Relaxed structures from a DFT study of the gas-phase silylation CoCp2 + SiH4 → Co(SiH3)Cp + CpH

They can include metastable forms and fragments. Learned potentials proposed many of the starting structures.

A free molecule (5 C, 1 Co, 8 H and 1 Si atoms, quartet), relaxed in ωB97X-D3(BJ):
15
pbc="F F F"
Co 0.565 -0.388 0.321
C -1.185 0.786 -0.568
H -1.106 1.38 -1.479
C -1.516 -0.594 -0.499
H -1.756 -1.237 -1.347
C -1.466 -0.994 0.868
H -1.693 -1.988 1.255
C -1.098 0.148 1.644
H -0.994 0.181 2.729
C -0.924 1.244 0.751
H -0.63 2.257 1.029
Si 2.575 -0.23 -0.938
H 3.713 0.382 -0.18
H 3.09 -1.552 -1.417
H 2.426 0.606 -2.169

The products' complex (10 C, 1 Co, 14 H and 1 Si atoms, doublet), relaxed in ωB97X-D3(BJ):
26
pbc="F F F"
Co -0.377 -0.3 -0.075
C -1.304 -1.394 -1.554
H -0.812 -1.869 -2.401
C -1.891 -0.101 -1.541
H -1.846 0.632 -2.347
C -2.444 0.107 -0.251
H -2.941 1.015 0.09
C -2.3 -1.107 0.509
H -2.631 -1.262 1.535
C -1.596 -2.028 -0.282
H -1.302 -3.037 0.004
C 1.52 2.303 0.048
H 2.048 3.003 -0.605
C 2.191 1.158 0.761
H 2.8 1.546 1.6
C 1.012 0.385 1.34
H 1.164 -0.32 2.159
C -0.138 1.194 1.223
H -0.977 1.199 1.921
C 0.209 2.343 0.352
H -0.512 3.085 -0.001
Si 1.45 -1.541 -0.519
H 2.391 -1.889 0.589
H 2.284 -0.836 -1.543
H 2.88 0.582 0.124
H 1.123 -2.867 -1.133
